Relaxed structures from a DFT study of a free-standing (10-10) film of 5 cation layers cut from wurtzite (P63mc) AlN; bare

They can include metastable forms, forms that only their symmetry keeps from distorting, and reference structures, such as a clean host or a free molecule. Many lattices were held, and may come from another functional. Learned potentials proposed many of the starting structures, and made any amorphous part.

A film (10 Al and 10 N atoms), relaxed in r2SCAN+rVV10:
20
Lattice="3.1017 0 0 0 4.9695 0 0 0 25.5" pbc="T T F"
N 3.099 1.866 6.978
Al 3.099 0.116 7.182
Al 1.549 2.448 7.745
N 1.549 4.345 7.822
N 1.549 1.889 9.619
Al 1.549 0.004 9.657
Al 3.099 2.467 10.497
N 3.099 4.37 10.514
N 3.099 1.889 12.302
Al 3.099 4.963 12.312
Al 1.549 2.478 13.188
N 1.549 4.374 13.198
N 1.549 1.885 14.986
Al 1.549 4.952 15.003
Al 3.1 2.489 15.843
N 3.099 4.374 15.881
N 3.1 1.86 17.679
Al 3.1 4.932 17.755
Al 1.549 2.601 18.318
N 1.549 4.35 18.522

A film (10 Al and 10 N atoms), relaxed in r2SCAN+rVV10:
20
Lattice="3.1017 0 0 0 4.9695 0 0 0 25.6" pbc="T T F"
N 0.006 2.331 7.024
Al 0.006 4.059 7.287
Al 1.557 1.742 7.744
N 1.557 4.82 7.831
N 1.557 1.86 9.697
Al 1.557 4.959 9.744
Al 0.006 2.44 10.54
N 0.006 4.332 10.563
N 0.006 1.856 12.353
Al 0.006 4.93 12.368
Al 1.557 2.446 13.232
N 1.557 4.34 13.247
N 1.557 1.847 15.038
Al 1.557 4.925 15.06
Al 0.006 2.475 15.857
N 0.006 4.345 15.903
N 0.006 2.336 17.769
Al 0.006 4.228 17.856
Al 1.557 1.575 18.313
N 1.557 4.817 18.576
